Relaxed point defects in Sr4CN4 (Pnma)

Each is one defect in a periodic cell, named by the atoms that it adds and removes. Nearby atoms may have rearranged, and its site needn't be the most stable one. Unless it was free, the lattice is the bulk crystal's, which may come from another functional.

One N vacancy (C12N47Sr48, charge -3), relaxed in r2SCAN:
107
Lattice="0 -11.446 0 -12.27 0 0 0 0 -14.4166" pbc="T T T"
Sr -1.478 -10.494 -14.017
Sr -1.537 -6.689 -14.018
Sr -1.539 -2.85 -14.016
N -9.139 -6.676 -13.455
N -9.142 -2.863 -13.46
Sr -4.847 -8.646 -13.063
Sr -4.788 -4.77 -13.074
Sr -4.855 -0.889 -13.062
N -7.038 -10.533 -12.95
C -7.998 -6.669 -12.985
C -8.001 -2.877 -12.989
C -8.313 -10.504 -12.908
N -0.103 -8.608 -12.722
N -0.181 -4.772 -12.733
N -0.107 -0.932 -12.723
N -6.839 -2.888 -12.554
N -6.836 -6.664 -12.549
N -3.487 -6.695 -12.052
N -3.489 -2.85 -12.05
N -3.49 -10.491 -12.009
Sr -10.928 -10.494 -11.845
Sr -11.195 -6.676 -11.668
Sr -11.197 -2.861 -11.67
Sr -1.956 -8.622 -11.065
Sr -2.013 -4.77 -11.051
Sr -1.959 -0.922 -11.065
Sr -8.11 -8.688 -10.695
Sr -8.11 -4.771 -10.652
Sr -8.103 -0.852 -10.697
Sr -4.995 -6.698 -9.911
Sr -4.992 -2.843 -9.908
Sr -4.931 -10.495 -9.825
N -9.562 -6.683 -9.652
N -9.56 -2.86 -9.653
N -9.61 -10.492 -9.537
N -0.725 -6.698 -9.414
N -0.722 -2.849 -9.421
N -0.768 -10.493 -9.227
N -6.302 -8.6 -8.913
N -6.284 -4.772 -8.942
N -6.298 -0.944 -8.909
C -1.792 -6.697 -8.776
C -1.785 -2.841 -8.778
C -1.868 -10.487 -8.655
Sr -10.924 -8.588 -8.605
Sr -10.913 -4.767 -8.617
Sr -10.923 -0.952 -8.607
N -2.873 -6.695 -8.169
N -2.866 -2.84 -8.169
N -2.952 -10.484 -8.053
Sr -7.718 -10.493 -7.652
Sr -7.709 -6.703 -7.707
Sr -7.705 -2.833 -7.703
Sr -4.596 -4.767 -6.77
Sr -4.591 -8.587 -6.74
Sr -4.593 -0.951 -6.739
N -9.452 -4.774 -6.252
N -9.393 -8.583 -6.238
N -9.393 -0.955 -6.236
Sr -1.373 -10.49 -5.813
Sr -1.369 -6.659 -5.819
Sr -1.367 -2.876 -5.818
C -10.489 -8.595 -5.661
C -10.537 -4.771 -5.652
C -10.49 -0.945 -5.66
N -5.969 -10.488 -5.451
N -5.974 -6.669 -5.466
N -5.974 -2.866 -5.467
N -11.576 -8.601 -5.059
N -11.576 -0.931 -5.055
N -11.59 -4.766 -4.99
N -2.711 -8.581 -4.768
N -2.714 -4.767 -4.775
N -2.71 -0.949 -4.768
Sr -7.323 -4.765 -4.559
Sr -7.287 -8.589 -4.495
Sr -7.282 -0.948 -4.492
Sr -4.153 -6.669 -3.756
Sr -4.155 -2.865 -3.758
Sr -4.159 -10.491 -3.733
Sr -10.218 -10.491 -3.356
Sr -10.247 -6.669 -3.39
Sr -10.246 -2.864 -3.388
Sr -1.051 -8.582 -2.759
Sr -1.047 -4.768 -2.754
Sr -1.051 -0.956 -2.755
N -8.778 -8.547 -2.38
N -8.754 -4.767 -2.392
N -8.778 -0.985 -2.378
N -5.402 -0.991 -1.854
N -5.4 -8.527 -1.835
N -5.4 -4.758 -1.8
N -12.074 -10.491 -1.707
N -12.073 -6.677 -1.703
N -12.073 -2.859 -1.699
C -4.234 -8.567 -1.406
C -4.226 -4.767 -1.395
C -4.241 -0.966 -1.413
Sr -7.464 -6.675 -1.338
Sr -7.462 -2.862 -1.341
Sr -7.479 -10.494 -1.202
N -3.085 -8.611 -0.958
N -3.076 -4.777 -0.951
N -3.093 -0.94 -0.959
Sr -10.718 -8.536 -0.447
Sr -10.732 -4.766 -0.407
Sr -10.718 -0.996 -0.446

One Sr vacancy (C12N48Sr47, charge -2), relaxed in r2SCAN:
107
Lattice="0 -11.446 0 -12.27 0 0 0 0 -14.4166" pbc="T T T"
Sr -1.48 -10.491 -13.99
Sr -1.517 -6.711 -13.98
Sr -1.515 -2.83 -13.982
N -9.08 -6.678 -13.465
N -9.08 -2.86 -13.464
N -9.115 -10.487 -13.266
Sr -4.78 -8.623 -13.109
Sr -4.765 -4.771 -13.054
Sr -4.781 -0.916 -13.106
C -7.945 -10.49 -12.888
C -7.958 -6.672 -12.947
C -7.958 -2.867 -12.947
N -0.181 -4.769 -12.658
N -0.195 -8.579 -12.646
N -0.195 -0.961 -12.644
N -6.793 -10.491 -12.406
N -6.821 -6.667 -12.447
N -6.821 -2.873 -12.448
N -3.452 -10.49 -12.011
N -3.468 -6.685 -12.005
N -3.466 -2.855 -12.006
Sr -11.183 -10.487 -11.675
Sr -11.138 -6.688 -11.732
Sr -11.138 -2.854 -11.735
Sr -2.012 -8.584 -10.988
Sr -1.999 -4.77 -11
Sr -2.016 -0.952 -10.988
Sr -8.148 -8.613 -10.612
Sr -8.138 -4.768 -10.596
Sr -8.147 -0.924 -10.607
Sr -5.069 -10.495 -9.944
Sr -5.059 -6.687 -9.936
Sr -5.059 -2.85 -9.936
N -9.618 -10.49 -9.556
N -9.61 -6.68 -9.607
N -9.613 -2.857 -9.609
N -0.702 -10.491 -9.102
N -0.715 -6.671 -9.102
N -0.714 -2.863 -9.104
N -6.324 -8.584 -8.928
N -6.311 -4.771 -8.933
N -6.322 -0.952 -8.929
C -1.872 -6.676 -8.65
C -1.871 -2.862 -8.651
C -1.859 -10.493 -8.648
Sr -10.95 -4.77 -8.591
Sr -10.921 -8.582 -8.534
Sr -10.917 -0.954 -8.534
N -2.996 -10.495 -8.168
N -3.007 -6.682 -8.165
N -3.007 -2.86 -8.165
Sr -7.668 -10.494 -7.575
Sr -7.663 -6.694 -7.592
Sr -7.664 -2.841 -7.591
Sr -4.617 -8.605 -6.751
Sr -4.624 -4.769 -6.788
Sr -4.621 -0.931 -6.754
N -9.235 -8.606 -6.22
N -9.201 -4.767 -6.24
N -9.235 -0.925 -6.218
Sr -1.361 -10.492 -5.851
Sr -1.361 -6.68 -5.878
C -10.391 -4.77 -5.919
Sr -1.363 -2.86 -5.873
C -10.396 -8.594 -5.799
C -10.396 -0.942 -5.798
N -11.604 -4.773 -5.657
N -5.934 -10.491 -5.454
N -5.959 -6.68 -5.489
N -5.957 -2.854 -5.486
N -11.586 -8.575 -5.443
N -11.587 -0.966 -5.445
N -2.653 -8.596 -4.788
N -2.639 -4.771 -4.822
N -2.656 -0.941 -4.789
Sr -7.21 -4.768 -4.421
Sr -7.185 -8.599 -4.332
Sr -7.185 -0.939 -4.33
Sr -4.123 -6.665 -3.826
Sr -4.121 -2.874 -3.824
Sr -4.135 -10.49 -3.722
Sr -10.344 -6.603 -3.496
Sr -10.341 -2.937 -3.495
Sr -10.06 -10.495 -3.335
Sr -1.055 -8.611 -2.708
Sr -1.055 -0.928 -2.707
Sr -1.247 -4.77 -2.627
N -8.99 -8.324 -2.53
N -8.989 -1.215 -2.531
N -8.857 -4.771 -2.4
N -5.494 -4.766 -2.064
N -5.317 -8.301 -2.007
N -5.318 -1.23 -2.011
N -11.994 -10.492 -1.712
N -12.172 -6.644 -1.718
N -12.172 -2.897 -1.72
C -4.214 -8.465 -1.476
C -4.392 -4.77 -1.498
C -4.215 -1.074 -1.477
Sr -7.564 -6.72 -1.381
Sr -7.566 -2.817 -1.383
N -3.117 -8.643 -0.921
N -3.296 -4.774 -0.919
N -3.118 -0.903 -0.92
Sr -10.595 -8.616 -0.481
Sr -10.736 -4.768 -0.478
Sr -10.595 -0.924 -0.482

One Sr vacancy (C12N48Sr47, charge -1, atomic moments summing to 0.7 μB), relaxed in r2SCAN:
107
Lattice="0 -11.446 0 -12.27 0 0 0 0 -14.4166" pbc="T T T"
Sr -1.528 -10.481 -13.979
Sr -1.526 -6.704 -13.977
Sr -1.542 -2.844 -13.969
N -9.091 -6.68 -13.482
N -9.1 -2.867 -13.472
N -9.135 -10.498 -13.282
Sr -4.792 -8.623 -13.101
Sr -4.764 -4.78 -13.056
Sr -4.794 -0.917 -13.101
C -7.967 -6.673 -12.969
C -7.974 -2.872 -12.962
C -7.963 -10.497 -12.904
N -0.189 -8.58 -12.667
N -0.179 -4.764 -12.677
N -0.179 -0.959 -12.693
N -6.825 -6.669 -12.48
N -6.827 -2.881 -12.486
N -6.811 -10.496 -12.425
N -3.452 -10.495 -12.022
N -3.469 -6.682 -12.012
N -3.459 -2.855 -12.023
Sr -11.192 -10.49 -11.653
Sr -11.144 -6.681 -11.726
Sr -11.152 -2.858 -11.708
Sr -2.015 -8.58 -10.993
Sr -2 -4.772 -10.996
Sr -2.012 -0.953 -11.003
Sr -8.14 -8.615 -10.622
Sr -8.127 -4.771 -10.606
Sr -8.142 -0.926 -10.621
Sr -5.057 -10.494 -9.948
Sr -5.041 -6.689 -9.931
Sr -5.039 -2.853 -9.937
N -9.605 -6.68 -9.614
N -9.602 -2.856 -9.603
N -9.609 -10.495 -9.549
N -0.689 -10.494 -9.119
N -0.699 -6.668 -9.102
N -0.694 -2.858 -9.113
N -6.313 -8.591 -8.927
N -6.3 -4.769 -8.933
N -6.31 -0.954 -8.931
C -1.842 -10.496 -8.655
C -1.849 -2.861 -8.655
C -1.854 -6.674 -8.645
Sr -10.921 -4.769 -8.585
Sr -10.904 -8.583 -8.541
Sr -10.898 -0.955 -8.527
N -2.976 -10.497 -8.165
N -2.989 -6.681 -8.157
N -2.983 -2.863 -8.166
Sr -7.663 -10.494 -7.587
Sr -7.659 -6.7 -7.611
Sr -7.656 -2.842 -7.612
Sr -4.609 -8.602 -6.76
Sr -4.609 -4.773 -6.797
Sr -4.6 -0.935 -6.77
N -9.223 -4.764 -6.25
N -9.238 -8.599 -6.233
N -9.232 -0.935 -6.188
Sr -1.364 -10.486 -5.85
Sr -1.356 -6.677 -5.861
C -10.393 -4.754 -5.863
Sr -1.359 -2.853 -5.871
C -10.389 -8.592 -5.789
C -10.391 -0.939 -5.762
N -5.925 -10.507 -5.464
N -5.951 -6.683 -5.487
N -11.585 -4.744 -5.515
N -5.964 -2.847 -5.482
N -11.569 -8.583 -5.395
N -11.573 -0.951 -5.378
N -2.655 -8.591 -4.789
N -2.644 -4.764 -4.822
N -2.657 -0.943 -4.792
Sr -7.214 -4.778 -4.455
Sr -7.182 -8.606 -4.359
Sr -7.137 -0.948 -4.359
Sr -4.123 -6.661 -3.814
Sr -4.116 -2.873 -3.817
Sr -4.127 -10.487 -3.724
Sr -10.349 -6.613 -3.486
Sr -10.323 -2.932 -3.497
Sr -10.162 -10.443 -3.379
Sr -1.083 -8.591 -2.695
Sr -1.205 -4.749 -2.653
Sr -1.079 -0.929 -2.707
N -8.995 -8.364 -2.546
N -8.962 -1.18 -2.504
N -8.843 -4.738 -2.409
N -5.346 -8.305 -2.009
N -5.5 -4.762 -1.981
N -5.394 -1.224 -2.025
N -12.017 -10.49 -1.727
N -12.164 -6.635 -1.73
N -12.104 -2.859 -1.745
C -4.242 -8.463 -1.479
C -4.37 -4.76 -1.47
C -4.286 -1.075 -1.496
Sr -7.554 -6.762 -1.384
Sr -7.511 -2.921 -1.337
N -3.179 -0.918 -0.955
N -3.141 -8.634 -0.93
N -3.252 -4.761 -0.939
Sr -10.623 -8.623 -0.46
Sr -10.749 -4.774 -0.465
Sr -10.686 -0.92 -0.41

One C vacancy (C11N48Sr48, charge -3, atomic moments summing to 0.7 μB), relaxed in r2SCAN:
107
Lattice="0 -11.446 0 -12.27 0 0 0 0 -14.4166" pbc="T T T"
Sr -1.492 -10.494 -13.933
Sr -1.514 -6.689 -13.948
Sr -1.512 -2.848 -13.95
N -9.365 -10.49 -13.452
N -9.034 -6.554 -13.515
N -9.035 -2.98 -13.514
Sr -4.73 -8.664 -13.047
C -7.906 -6.567 -13.012
Sr -4.7 -4.769 -13.035
C -7.906 -2.97 -13.012
Sr -4.73 -0.877 -13.044
N -0.207 -8.522 -12.659
N -0.138 -4.769 -12.676
N -0.205 -1.014 -12.659
N -6.764 -6.589 -12.53
N -6.763 -2.951 -12.531
N -6.426 -10.491 -12.398
N -3.268 -10.49 -11.981
N -3.41 -6.648 -11.952
N -3.41 -2.89 -11.952
Sr -11.125 -10.491 -11.753
Sr -11.066 -6.676 -11.792
Sr -11.069 -2.863 -11.793
Sr -8.059 -8.796 -11.032
Sr -1.946 -4.769 -10.955
Sr -8.055 -0.747 -11.026
Sr -1.954 -8.57 -10.937
Sr -1.956 -0.967 -10.939
Sr -8.136 -4.768 -10.666
Sr -5.055 -10.498 -10.042
Sr -5.056 -6.679 -9.963
Sr -5.057 -2.856 -9.959
N -9.619 -6.646 -9.677
N -9.62 -2.889 -9.678
N -9.559 -10.492 -9.648
N -0.669 -10.489 -8.958
N -6.316 -8.588 -8.968
N -0.721 -6.661 -8.951
N -0.72 -2.871 -8.955
N -6.317 -0.951 -8.969
N -6.339 -4.772 -8.943
C -1.846 -10.492 -8.561
Sr -10.837 -8.591 -8.649
C -1.9 -6.667 -8.564
Sr -10.917 -4.769 -8.612
C -1.898 -2.872 -8.565
Sr -10.837 -0.945 -8.647
N -2.999 -10.496 -8.119
N -3.054 -6.675 -8.123
N -3.051 -2.87 -8.123
Sr -7.689 -10.495 -7.781
Sr -7.722 -6.741 -7.768
Sr -7.717 -2.796 -7.769
Sr -4.651 -8.606 -6.798
Sr -4.676 -4.769 -6.789
Sr -4.655 -0.934 -6.803
N -9.335 -8.596 -6.294
N -9.38 -4.766 -6.318
N -9.334 -0.936 -6.293
Sr -1.381 -10.492 -5.811
C -10.459 -8.592 -5.778
Sr -1.402 -6.68 -5.831
C -10.499 -4.769 -5.796
Sr -1.401 -2.861 -5.83
C -10.459 -0.944 -5.778
N -5.955 -10.492 -5.469
N -6.011 -6.694 -5.477
N -6.01 -2.843 -5.475
N -11.596 -8.583 -5.281
N -11.641 -4.771 -5.305
N -11.597 -0.958 -5.281
N -2.697 -8.587 -4.774
N -2.725 -4.77 -4.808
N -2.698 -0.953 -4.774
Sr -7.349 -4.768 -4.594
Sr -7.285 -8.614 -4.472
Sr -7.286 -0.925 -4.472
Sr -4.197 -6.679 -3.802
Sr -4.198 -2.864 -3.801
Sr -4.175 -10.49 -3.749
Sr -10.308 -6.694 -3.411
Sr -10.309 -2.844 -3.409
Sr -10.196 -10.493 -3.331
Sr -1.099 -8.59 -2.688
Sr -1.17 -4.767 -2.699
Sr -1.096 -0.951 -2.685
N -8.83 -4.771 -2.469
N -8.832 -8.521 -2.392
N -8.831 -1.017 -2.391
N -5.4 -8.466 -1.877
N -5.445 -4.769 -1.936
N -5.4 -1.072 -1.879
N -12.091 -10.491 -1.748
N -12.138 -6.641 -1.738
N -12.139 -2.899 -1.739
C -4.25 -8.539 -1.418
Sr -7.502 -6.672 -1.396
C -4.307 -4.77 -1.44
Sr -7.504 -2.866 -1.396
C -4.25 -1.002 -1.419
N -3.119 -8.624 -0.925
N -3.187 -4.771 -0.917
N -3.12 -0.921 -0.925
Sr -7.598 -10.492 -0.747
Sr -10.742 -4.766 -0.484
Sr -10.643 -8.653 -0.358
Sr -10.644 -0.887 -0.359

One interstitial N atom (C12N49Sr48, charge +1, atomic moments summing to 1.2 μB), relaxed in r2SCAN:
109
Lattice="0 -11.446 0 -12.27 0 0 0 0 -14.4166" pbc="T T T"
Sr -1.529 -10.503 -13.974
Sr -1.537 -6.684 -13.977
Sr -1.547 -2.879 -13.985
N -9.132 -10.5 -13.563
N -9.047 -6.732 -13.522
N -9.121 -2.928 -13.451
C -7.986 -10.405 -13.12
Sr -4.726 -0.951 -13.056
Sr -4.737 -8.592 -13.038
C -7.938 -6.658 -12.984
Sr -4.749 -4.761 -13.049
C -7.975 -2.843 -12.995
N -6.815 -10.344 -12.708
N -0.16 -8.604 -12.7
N -0.162 -4.779 -12.697
N -0.158 -1.005 -12.689
N -6.806 -2.766 -12.579
N -6.816 -6.589 -12.453
N -3.429 -10.497 -11.971
N -3.429 -6.676 -11.982
N -3.431 -2.873 -11.999
Sr -11.113 -10.515 -11.778
Sr -11.096 -6.699 -11.8
Sr -11.196 -2.897 -11.721
Sr -1.941 -8.582 -10.991
Sr -1.976 -4.783 -10.987
Sr -1.961 -0.971 -10.984
Sr -7.856 -0.65 -10.81
Sr -8.081 -8.528 -10.664
Sr -8.102 -4.814 -10.664
Sr -5.002 -6.65 -9.914
Sr -4.972 -2.849 -9.91
N -9.208 -2.43 -9.935
Sr -4.847 -10.425 -9.816
N -9.539 -10.488 -9.686
N -9.619 -6.695 -9.645
N -9.829 -3.293 -9.262
N -0.611 -2.881 -9.191
N -0.592 -10.567 -9.091
N -6.297 -8.565 -8.967
N -0.734 -6.834 -8.995
N -6.353 -4.739 -8.982
N -6.212 -0.891 -8.982
C -1.747 -2.867 -8.685
C -1.734 -10.5 -8.608
Sr -10.866 -8.661 -8.615
C -1.898 -6.741 -8.572
Sr -10.875 -0.85 -8.616
Sr -11.091 -5.132 -8.406
N -2.872 -2.857 -8.171
N -2.854 -10.427 -8.096
N -3.034 -6.648 -8.108
Sr -7.607 -10.475 -7.674
Sr -7.647 -6.657 -7.644
Sr -7.567 -2.84 -7.632
Sr -4.585 -8.56 -6.725
Sr -4.564 -4.769 -6.747
Sr -4.543 -0.937 -6.748
N -9.268 -0.981 -6.383
N -9.303 -8.604 -6.33
N -9.247 -4.811 -6.23
C -10.394 -0.965 -5.871
Sr -1.357 -10.483 -5.796
C -10.432 -8.592 -5.824
Sr -1.389 -6.691 -5.8
C -10.397 -4.791 -5.788
Sr -1.357 -2.86 -5.837
N -5.951 -10.486 -5.492
N -5.955 -6.666 -5.485
N -5.951 -2.846 -5.538
N -11.581 -8.582 -5.353
N -11.582 -4.792 -5.408
N -11.545 -0.943 -5.409
N -2.694 -8.577 -4.767
N -2.694 -4.759 -4.789
N -2.676 -0.953 -4.786
Sr -7.276 -8.578 -4.542
Sr -7.229 -4.759 -4.489
Sr -7.257 -0.951 -4.537
Sr -4.16 -10.486 -3.767
Sr -4.17 -6.673 -3.753
Sr -4.157 -2.851 -3.786
Sr -10.309 -10.504 -3.464
Sr -10.305 -6.681 -3.464
Sr -10.296 -2.871 -3.467
Sr -1.15 -8.591 -2.675
Sr -1.153 -4.775 -2.688
Sr -1.156 -0.965 -2.676
N -8.832 -8.592 -2.468
N -8.829 -0.971 -2.462
N -8.833 -4.773 -2.433
N -5.454 -8.569 -1.91
N -5.469 -4.748 -1.932
N -5.455 -0.954 -1.934
N -12.102 -2.873 -1.758
N -12.107 -10.506 -1.745
N -12.108 -6.683 -1.747
Sr -7.503 -10.494 -1.432
C -4.311 -8.59 -1.426
Sr -7.528 -6.69 -1.403
C -4.327 -4.765 -1.444
Sr -7.528 -2.866 -1.371
C -4.315 -0.962 -1.443
N -3.185 -8.612 -0.916
N -3.201 -4.787 -0.932
N -3.192 -0.971 -0.925
Sr -10.73 -8.597 -0.497
Sr -10.733 -4.769 -0.485
Sr -10.735 -0.973 -0.48

One interstitial N atom (C12N49Sr48, charge +3), loosely relaxed in r2SCAN:
109
Lattice="0 -11.446 0 -12.27 0 0 0 0 -14.4166" pbc="T T T"
Sr -1.577 -6.674 -13.997
Sr -1.581 -2.872 -13.987
Sr -1.809 -10.493 -13.797
N -9.173 -10.491 -13.509
N -9.161 -6.67 -13.49
N -9.16 -2.868 -13.489
C -8.04 -10.491 -13.012
Sr -4.845 -8.55 -13.013
C -8.018 -6.673 -13.018
Sr -4.798 -4.77 -13.036
C -8.017 -2.865 -13.017
Sr -4.845 -0.989 -13.008
N -0.195 -8.593 -12.767
N -0.196 -0.946 -12.768
N -0.182 -4.769 -12.714
N -6.881 -10.491 -12.568
N -6.855 -6.669 -12.59
N -6.854 -2.867 -12.588
N -3.46 -6.694 -12.01
N -3.46 -2.846 -12.008
N -3.489 -10.492 -11.93
Sr -11.194 -10.492 -11.714
Sr -11.2 -6.677 -11.654
Sr -11.203 -2.86 -11.656
Sr -2.028 -8.558 -10.952
Sr -2.009 -4.769 -10.996
Sr -2.025 -0.981 -10.951
Sr -8.113 -8.578 -10.631
Sr -8.116 -4.767 -10.648
Sr -8.115 -0.957 -10.63
Sr -4.99 -6.671 -9.874
Sr -4.986 -2.869 -9.874
Sr -5.006 -10.486 -9.846
N -9.59 -10.49 -9.641
N -9.584 -6.679 -9.629
N -9.585 -2.856 -9.63
N -0.678 -10.49 -9.189
N -0.662 -6.679 -9.209
N -0.663 -2.86 -9.212
N -6.294 -8.574 -8.912
N -6.302 -4.768 -8.931
N -6.292 -0.962 -8.914
C -1.805 -10.492 -8.665
C -1.787 -6.683 -8.681
C -1.787 -2.855 -8.68
Sr -10.893 -8.589 -8.575
Sr -10.873 -4.767 -8.572
Sr -10.901 -0.947 -8.578
N -2.916 -10.493 -8.12
N -2.901 -6.693 -8.145
N -2.899 -2.844 -8.141
Sr -7.663 -6.677 -7.653
Sr -7.645 -10.49 -7.616
Sr -7.662 -2.858 -7.645
Sr -4.572 -8.571 -6.767
Sr -4.57 -4.767 -6.756
Sr -4.575 -0.964 -6.763
N -9.32 -4.762 -6.27
N -9.241 -8.597 -6.179
N -9.221 -0.926 -6.167
Sr -1.366 -10.498 -5.864
C -10.421 -8.56 -5.814
Sr -1.367 -6.665 -5.846
C -10.449 -4.769 -5.769
Sr -1.365 -2.871 -5.847
C -10.409 -0.981 -5.831
N -5.958 -10.486 -5.456
N -11.608 -8.562 -5.451
N -5.917 -6.658 -5.465
N -5.912 -2.876 -5.466
N -11.605 -0.996 -5.502
N -11.596 -4.775 -5.289
N -2.67 -4.77 -4.776
N -2.646 -8.577 -4.723
N -2.641 -0.963 -4.712
Sr -7.133 -8.538 -4.451
Sr -7.268 -4.764 -4.546
Sr -7.125 -0.997 -4.447
Sr -9.891 -10.496 -3.84
Sr -4.133 -10.491 -3.756
Sr -4.121 -6.637 -3.746
Sr -4.127 -2.904 -3.75
Sr -10.303 -6.688 -3.467
Sr -10.301 -2.85 -3.47
Sr -1.172 -8.562 -2.7
Sr -1.098 -4.774 -2.735
Sr -1.196 -0.975 -2.675
N -8.861 -8.628 -2.441
N -8.832 -4.769 -2.429
N -8.865 -0.915 -2.436
N -11.565 -10.501 -2.094
N -5.509 -8.572 -1.908
N -5.515 -0.964 -1.919
N -12.119 -6.737 -1.764
N -5.483 -4.765 -1.79
N -12.12 -2.802 -1.766
C -4.361 -8.602 -1.437
Sr -7.507 -6.626 -1.361
C -4.306 -4.769 -1.392
Sr -7.508 -2.911 -1.363
C -4.372 -0.942 -1.436
Sr -7.534 -10.492 -1.33
N -0.038 -10.494 -1.138
N -3.148 -4.773 -0.964
N -3.224 -8.634 -0.948
N -3.24 -0.92 -0.935
Sr -10.648 -8.446 -0.375
Sr -10.763 -4.771 -0.436
Sr -10.647 -1.092 -0.372

One interstitial C atom (C13N48Sr48, charge +4), relaxed in r2SCAN:
109
Lattice="0 -11.446 0 -12.27 0 0 0 0 -14.4166" pbc="T T T"
Sr -1.591 -10.458 -13.999
Sr -1.594 -6.715 -14.003
N -8.689 -2.857 -13.417
N -9.291 -10.657 -13.276
N -9.291 -6.509 -13.276
C -8.074 -10.616 -13.076
C -8.074 -6.551 -13.076
Sr -4.703 -4.894 -13.141
Sr -4.696 -0.833 -13.137
Sr -4.852 -8.586 -13.048
N -6.843 -10.571 -12.902
N -6.844 -6.599 -12.901
C -7.554 -2.859 -12.934
N -0.204 -8.583 -12.577
N -6.406 -2.862 -12.453
N -0.606 -4.093 -12.287
N -0.604 -1.617 -12.284
C -1.286 -2.855 -12.157
N -2.707 -2.855 -12.082
N -3.51 -6.646 -11.953
N -3.51 -10.519 -11.949
Sr -10.782 -2.858 -11.837
Sr -11.347 -10.608 -11.575
Sr -11.347 -6.558 -11.576
Sr -2.08 -8.583 -10.944
Sr -8.286 -8.582 -10.752
Sr -8.15 -4.825 -10.671
Sr -8.152 -0.895 -10.671
Sr -2.245 -4.869 -10.605
Sr -2.243 -0.848 -10.599
Sr -5.181 -2.865 -10.005
Sr -5.09 -10.441 -9.849
Sr -5.092 -6.722 -9.849
N -9.682 -10.508 -9.704
N -9.683 -6.657 -9.706
N -9.609 -2.86 -9.693
N -0.677 -10.452 -9.143
N -0.676 -6.706 -9.149
N -6.47 -8.586 -9.034
N -6.334 -4.75 -8.985
N -6.334 -0.97 -8.984
C -1.816 -6.745 -8.654
C -1.818 -10.419 -8.65
Sr -10.914 -8.583 -8.578
Sr -10.901 -4.725 -8.519
N -3.085 -2.866 -8.53
C -1.849 -2.861 -8.49
Sr -10.901 -0.993 -8.52
N -0.616 -2.856 -8.433
N -2.962 -10.439 -8.19
N -2.96 -6.733 -8.193
Sr -7.732 -10.465 -7.671
Sr -7.727 -6.7 -7.673
Sr -7.695 -2.862 -7.648
Sr -4.611 -4.762 -6.792
Sr -4.609 -0.961 -6.79
Sr -4.613 -8.581 -6.742
N -9.387 -8.581 -6.284
N -9.363 -4.765 -6.26
N -9.363 -0.95 -6.259
Sr -1.384 -10.476 -5.871
Sr -1.385 -6.694 -5.873
Sr -1.28 -2.86 -5.776
C -10.486 -8.584 -5.717
C -10.465 -4.813 -5.702
C -10.465 -0.907 -5.701
N -5.981 -10.475 -5.525
N -5.981 -6.692 -5.524
N -5.985 -2.859 -5.513
N -11.594 -8.586 -5.153
N -11.578 -4.843 -5.151
N -11.578 -0.881 -5.149
N -2.675 -8.585 -4.761
N -2.68 -4.788 -4.84
N -2.682 -0.935 -4.84
Sr -7.294 -8.583 -4.559
Sr -7.253 -4.784 -4.538
Sr -7.256 -0.938 -4.535
Sr -4.146 -10.491 -3.804
Sr -4.147 -6.678 -3.806
Sr -4.131 -2.862 -3.846
Sr -10.186 -2.861 -3.522
Sr -10.229 -10.44 -3.374
Sr -10.229 -6.728 -3.374
Sr -0.983 -4.843 -2.871
Sr -0.986 -0.883 -2.871
Sr -1.042 -8.583 -2.703
N -8.766 -8.585 -2.357
N -8.809 -4.772 -2.396
N -8.809 -0.951 -2.394
N -5.415 -4.77 -1.943
N -5.413 -0.952 -1.941
N -5.341 -8.582 -1.793
N -12.052 -2.861 -1.796
N -12.076 -10.515 -1.573
N -12.077 -6.653 -1.573
C -4.264 -4.797 -1.494
C -4.263 -0.928 -1.491
Sr -7.397 -10.475 -1.378
C -4.184 -8.584 -1.351
Sr -7.398 -6.693 -1.378
Sr -7.418 -2.86 -1.428
N -3.126 -4.838 -1.003
N -3.125 -0.891 -0.999
N -3.053 -8.587 -0.847
Sr -10.576 -4.768 -0.598
Sr -10.574 -0.953 -0.597
Sr -10.702 -8.584 -0.306
Sr -1.646 -2.867 -0.171
